Relaxed surfaces of Mg3WO6 (P21/c)

Miller indices refer to the conventional cell with roughly a = 5.1 Å, b = 5.3 Å, c = 9.1 Å, beta = 124.1°. A slab's termination, or an adsorbate's site, needn't be the most stable one. Unless it was free, the lattice is the bulk crystal's, which may come from another functional.

A (10-1) slab (18 Mg, 36 O and 6 W atoms), relaxed in r2SCAN:
60
Lattice="5.3002 0 0 0 7.5533 0 0 0 30.6807" pbc="T T F"
O 1.518 7.253 7.367
O 4.185 6.876 8.031
O 3.14 1.911 8.377
W 2.682 0.098 8.593
Mg 0.376 6.218 9.047
Mg 2.537 3.711 9.195
O 2.256 5.674 9.406
Mg 4.839 1.751 9.537
O 0.716 3.341 9.758
O 1.073 0.472 9.861
O 3.638 0.35 10.523
O 3.64 3.128 10.75
O 4.897 5.591 10.84
Mg 2.884 6 11.261
Mg 2.384 1.584 11.473
W 0.019 3.854 11.49
Mg 0.004 7.542 11.614
O 0.431 2.013 12.097
O 1.635 4.45 12.222
O 1.772 7.184 12.473
O 4.436 4.181 13.119
O 4.33 6.981 13.298
O 3.084 1.79 13.423
Mg 5.083 2.023 14.043
Mg 2.684 3.795 13.991
W 2.696 0.025 14.098
Mg 0.291 5.579 14.081
O 2.281 5.771 14.683
O 1.092 0.654 14.93
O 0.951 3.427 14.95
O 3.602 0.386 15.731
O 3.742 3.159 15.751
O 4.932 5.595 15.998
Mg 2.433 1.79 16.637
W 0.046 3.787 16.582
Mg 2.942 5.786 16.6
Mg 0.034 0.017 16.689
O 0.434 2.022 17.258
O 1.68 4.385 17.382
O 1.786 7.184 17.561
O 4.422 4.182 18.208
O 4.285 6.915 18.459
O 3.081 1.799 18.583
Mg 2.654 3.824 19.066
Mg 5.034 2.228 19.208
W 2.669 7.512 19.191
Mg 0.233 5.366 19.419
O 2.247 5.775 19.841
O 0.99 0.684 19.93
O 0.988 3.462 20.157
O 3.723 3.34 20.82
O 3.366 0.471 20.923
Mg 2.189 2.062 21.144
O 4.906 5.691 21.275
Mg 5.187 0.101 21.486
Mg 3.026 5.148 21.634
W 0.032 3.715 22.088
O 0.49 1.902 22.304
O 1.534 4.489 22.649
O 4.168 4.113 23.314

A (011) slab (18 Mg, 36 O and 6 W atoms), relaxed in r2SCAN with the first 22 atoms held:
60
Lattice="5.096 0 0 -0.0354 9.2273 0 0 0 27.7559" pbc="T T F"
Mg 0 3.044 11.709
Mg 2.53 7.658 11.709
O 4.227 8.772 12.207
O 3.196 5.803 12.531
Mg 2.596 1.253 12.625
O 3.399 3.135 12.926
O 0.946 4.365 12.878
Mg 0.03 6.187 13.082
O 0.666 1.64 13.174
O 1.585 8.308 13.348
W 2.548 4.567 13.878
W -0.018 9.18 13.878
O 3.511 0.825 14.407
O 4.43 7.493 14.582
Mg 5.066 2.946 14.674
O 1.697 5.999 14.83
O 4.15 4.768 14.878
Mg 2.5 7.88 15.131
O 1.9 3.331 15.225
O 0.869 0.361 15.549
Mg 2.566 1.475 16.047
Mg 0 6.089 16.047
Mg 5.028 0.156 7.793
O 4.114 6.253 7.834
O 1.099 1.576 8.211
O 3.553 2.682 8.163
O 3.209 0.004 8.312
Mg 2.504 7.34 8.502
O 1.512 5.417 8.859
O 0.654 8.002 8.873
Mg 0.175 3.126 8.985
W 2.677 1.605 9.305
W 5.005 6.168 9.4
O 4.438 4.509 10.184
O 3.456 7.002 10.167
O 1.768 3.025 10.314
O 4.336 1.657 10.369
Mg 0.154 9.012 10.596
Mg 2.48 4.973 10.666
O 2.051 0.404 10.815
O 0.825 6.666 11.149
O 4.172 2.848 16.728
Mg 2.767 4.405 16.722
O 3.219 8.817 16.921
O 1.007 7.31 17.21
O 3.544 6.094 17.325
O 1.466 1.884 17.648
Mg 0.059 9.111 17.621
O 1.075 4.544 17.739
W 0.091 2.927 18.391
W 2.572 7.622 18.383
Mg 0.006 6.067 18.707
O 4.276 1.458 19.006
O 4.168 7.762 19.217
O 1.622 8.965 19.159
O 4.128 4.244 19.265
Mg 2.398 1.448 19.399
O 1.799 6.371 19.592
Mg 2.29 4.566 19.656
O 1.325 2.958 19.948

A (001) slab (12 Mg, 24 O and 4 W atoms), relaxed in r2SCAN:
40
Lattice="5.096 0 0 0 5.3002 0 0 0 29.641" pbc="T T F"
O 3.339 2.352 7.342
Mg 5.085 2.952 7.77
O 1.481 4.048 8.377
O 0.98 1.536 8.626
W 2.531 2.544 8.968
Mg 0.117 5.268 9.369
O 4.142 3.628 9.457
O 3.447 1.069 9.797
O 1.909 3.087 10.832
Mg 5.056 2.437 10.923
Mg 2.661 4.995 11.131
O 0.733 0.46 11.188
O 4.265 3.749 12.263
O 3.533 0.952 12.537
Mg 2.563 2.665 12.845
W 0.039 0.033 12.961
O 1.624 4.36 13.34
O 0.906 1.619 13.582
Mg 2.554 0.312 14.689
O 4.491 4.932 14.724
O 3.277 2.282 14.917
Mg 0.118 2.962 14.952
O 1.766 4.269 16.059
O 1.048 1.71 16.301
W 2.633 2.683 16.68
Mg 0.109 0.015 16.796
O 4.235 3.602 17.104
O 3.503 1.099 17.378
Mg 0.011 2.345 18.51
O 1.94 3.11 18.453
Mg 2.712 5.088 18.718
O 0.763 0.437 18.809
O 4.321 3.719 19.844
O 3.626 0.978 20.184
Mg 2.555 2.618 20.272
W 0.141 5.195 20.673
O 1.692 4.186 21.015
O 1.191 1.398 21.264
Mg 2.683 0.302 21.871
O 4.429 5.002 22.299

A (11-3) slab (24 Mg, 48 O and 8 W atoms), relaxed in r2SCAN:
80
Lattice="7.3527 0 0 0.2643 10.5549 0 0 0 25.3999" pbc="T T F"
O 0.872 3.72 7.264
Mg 1.618 5.511 7.562
O 0.156 0.989 7.786
O 5.555 3.014 7.946
O 7.076 6.247 7.949
O 3.551 5.217 7.965
O 1.868 7.535 8.027
O 6.072 8.731 8.254
W 7.33 2.683 8.437
Mg 3.517 3.284 8.498
Mg 5.571 5.069 8.543
W 7.543 7.859 8.811
Mg 5.953 0.025 9.04
Mg 3.456 7.017 9.043
Mg 1.795 0.477 9.179
O 1.891 2.467 9.311
O 3.897 0.358 9.463
O 0.879 9.482 9.541
O 6.981 4.071 9.779
O 6.819 1.454 10.136
O 4.914 6.26 10.101
O 4.218 3.602 10.333
O 2.351 5.701 10.544
O 7.372 7.203 10.513
O 3.542 8.565 10.637
Mg 5.995 2.819 11.244
Mg 0.312 5.18 11.218
O 5.886 9.74 11.152
O 2.028 0.519 11.316
Mg 2.22 2.543 11.345
Mg 5.473 7.769 11.321
W 4.093 10.381 11.291
W 3.997 5.112 11.39
Mg 2.062 7.529 11.549
Mg 0.37 10.498 11.488
O 4.419 1.465 12.043
O 5.725 4.924 12.152
O 0.508 3.192 12.301
O 3.604 6.601 12.569
O 3.18 3.934 12.667
O 1.218 8.895 12.733
O 0.794 6.228 12.831
O 3.89 9.637 13.098
O 6.027 7.906 13.248
O 7.068 0.809 13.357
Mg 4.028 2.332 13.911
Mg 2.337 5.301 13.851
W 0.402 7.718 14.01
O 2.106 1.755 14.084
W 0.305 2.448 14.109
Mg 6.278 5.06 14.079
Mg 2.178 10.287 14.055
O 5.865 3.09 14.248
Mg 4.086 7.649 14.181
Mg 5.756 10.011 14.156
O 0.856 4.264 14.763
O 4.379 5.627 14.887
O 2.047 7.129 14.856
O 7.533 9.227 15.067
O 4.668 0.821 15.264
O 6.837 6.569 15.299
O 4.77 8.758 15.621
O 0.237 1.917 15.937
O 3.519 3.348 15.859
O 2.508 10.362 16.089
Mg 2.339 1.798 16.221
Mg 5.534 2.25 16.36
Mg 0.942 5.813 16.357
W 4.208 4.97 16.589
Mg 6.18 7.76 16.857
Mg 0.882 9.546 16.902
W 4.421 10.147 16.963
O 5.679 4.098 17.146
O 2.53 5.295 17.373
O 0.848 7.613 17.435
O 4.675 6.583 17.451
O 6.196 9.816 17.454
O 3.978 1.286 17.614
Mg 2.78 7.318 17.838
O 3.526 9.11 18.136

A (010) slab (12 Mg, 24 O and 4 W atoms), relaxed in r2SCAN with the first 18 atoms held:
40
Lattice="5.096 0 0 -0.0354 7.5532 0 0 0 25.8943" pbc="T T F"
O 0.946 0.41 10.688
O 3.196 1.786 11.23
Mg 5.031 5.769 11.343
W 2.548 0 11.622
Mg 2.53 3.777 11.622
Mg 0.03 1.784 11.901
O 1.865 5.768 12.015
O 4.115 7.144 12.556
O 4.227 4.402 12.67
O 1.697 0.625 13.224
O 1.585 3.367 13.338
O 4.43 1.991 13.88
Mg 2.56 5.561 13.993
Mg 0 0 14.272
W -0.018 3.777 14.272
Mg 2.5 1.993 14.551
O 0.63 5.562 14.665
O 3.476 4.186 15.207
O 4.068 4.671 7.578
O 1.587 3.484 8.03
O 4.378 1.953 8.582
W 5.035 3.752 8.763
Mg 2.513 5.316 8.824
Mg 4.936 0.033 9.126
O 0.618 5.678 9.314
Mg 2.542 2.383 9.425
O 3.247 6.938 9.925
O 3.537 4.131 10.007
O 0.897 3.177 10.525
O 3.428 6.953 15.369
O 1.006 0.355 15.888
O 0.717 3.161 15.969
Mg -0.024 6.16 16.469
O 3.184 1.901 16.58
Mg 2.371 3.81 16.769
Mg 5.078 1.539 17.07
W 2.469 7.528 17.131
O 1.813 5.73 17.312
O 4.117 7.26 17.865
O 1.538 0.895 18.316

A (11-1) slab (18 Mg, 36 O and 6 W atoms), relaxed in r2SCAN:
60
Lattice="7.3527 0 0 -0.0246 7.5533 0 0 0 25.6894" pbc="T T F"
O 6.59 3.61 7.407
O 4.004 6.616 7.479
Mg 2.101 5.81 7.869
Mg 5.616 5.626 7.991
O 1.869 3.749 8.345
O 0.198 5.83 8.25
O 2.013 0.376 8.51
W 0.117 3.776 8.925
W 3.732 0.079 9.123
O 4.306 1.836 9.074
Mg 0.133 0.04 9.162
Mg 3.633 3.77 9.37
O 5.551 4.313 9.527
O 3.079 5.732 9.6
O 5.545 7.112 9.604
O 0.018 2.042 9.724
Mg 5.546 1.899 10.759
O 0.455 4.517 10.753
O 3.246 0.374 10.952
Mg 1.755 1.72 10.953
O 0.635 7.284 11.046
Mg 5.852 5.505 11.085
O 3.053 3.238 11.173
Mg 2.067 5.764 11.261
O 5.576 3.312 12.236
O 4.044 5.567 12.165
O 5.759 0.614 12.332
O 0.817 1.827 12.714
W 0.144 0.012 12.845
Mg 3.821 0.012 12.845
Mg 0.132 3.789 12.845
W 3.808 3.789 12.845
O 6.8 5.751 12.976
O 1.858 6.964 13.357
O 3.572 2.011 13.524
O 2.041 4.266 13.453
Mg 5.55 1.814 14.428
O 4.564 4.34 14.516
O 6.982 0.294 14.643
Mg 1.765 2.073 14.604
Mg 5.862 5.858 14.737
O 4.371 7.205 14.737
O 7.162 3.061 14.937
Mg 2.071 5.68 14.93
O 0.247 5.536 15.965
O 2.072 0.466 16.085
O 4.538 1.846 16.089
O 2.066 3.265 16.163
Mg 3.984 3.808 16.319
Mg 0.131 7.538 16.528
O 3.311 5.742 16.615
W 3.885 7.499 16.566
W 0.147 3.802 16.764
O 5.604 7.202 17.18
O 5.748 3.829 17.345
O 0.067 1.748 17.439
Mg 2 1.952 17.698
Mg 5.516 1.768 17.82
O 3.613 0.962 18.21
O 1.027 3.968 18.282

A (110) slab (24 Mg, 48 O and 8 W atoms), relaxed in r2SCAN with the first 28 atoms held:
80
Lattice="7.3527 0 0 3.5073 8.388 0 0 0 27.8835" pbc="T T F"
W 3.941 3.595 11.609
Mg 7.617 3.595 11.609
O 0.842 0.014 11.779
O 5.685 2.816 11.784
O 4.673 5.288 12.21
Mg 6.085 0.933 12.539
O 9.389 6.842 12.627
Mg 2.355 1.096 12.68
O 8.198 2.413 13.115
O 7.439 5.061 13.151
Mg 3.928 6.99 13.262
W 7.605 6.99 13.262
O 4.263 0.532 13.374
O 3.503 3.18 13.41
Mg 1.994 4.496 13.845
O 5.821 7.139 13.898
Mg 5.617 4.66 13.986
O 7.029 0.305 14.315
O 6.017 2.777 14.741
O 3.508 5.579 14.746
Mg 4.085 1.998 14.916
W 7.761 1.998 14.916
O 2.153 1.218 15.092
O 8.17 6.804 15.087
O 8.493 3.69 15.517
Mg 6.061 7.723 15.847
O 5.857 5.245 15.935
Mg 9.683 7.887 15.988
O 7.678 6.648 7.549
O 6.56 3.455 7.646
Mg 6.055 7.935 7.763
O 0.497 0.319 8.016
O 5.413 5.809 8.039
O 3.597 1.347 8.315
O 9.073 4.496 8.327
W 7.19 5.037 8.253
Mg 3.56 5.367 8.508
Mg 5.306 2.287 8.664
Mg 2.358 2.705 9.134
O 4.171 3.813 9.681
O 5.646 7.969 9.662
W 0.33 0.288 9.804
O 3.331 6.708 9.9
Mg 3.852 0.368 10.085
O 5.812 0.609 10.11
O 8.022 2.111 10.061
O 7.104 5.067 10.097
Mg 5.471 6.335 10.683
Mg 9.029 6.155 10.795
O 3.213 1.902 11.111
O 7.239 7.208 11.421
O 2.175 4.355 11.467
O 4.655 0.887 16.484
O 3.831 3.479 16.455
W 4.05 5.391 16.593
Mg 7.772 5.441 16.624
O 4.243 7.346 16.59
O 7.351 1.595 16.736
Mg 5.687 2.71 16.981
Mg 2.036 2.894 17.201
O 9.686 5.677 17.259
O 6.997 7.211 17.688
Mg 0.623 0.216 18.089
O 7.804 3.869 18.153
O 2.35 1.276 18.259
O 4.78 5.274 18.33
W 4.299 0.448 18.419
O 9.501 8.102 18.442
O 4.93 2.204 18.753
Mg 2.791 6.385 19.398
Mg 6.181 6.476 19.496
Mg 4.575 3.849 19.709
O 4.5 7.595 19.79
W 8.098 4.147 19.933
O 2.698 4.342 19.911
O 3.706 0.102 20.105
O 8.241 5.997 20.086
Mg 1.905 0.893 20.288
O 6.315 4.454 20.42
O 8.333 2.542 20.765
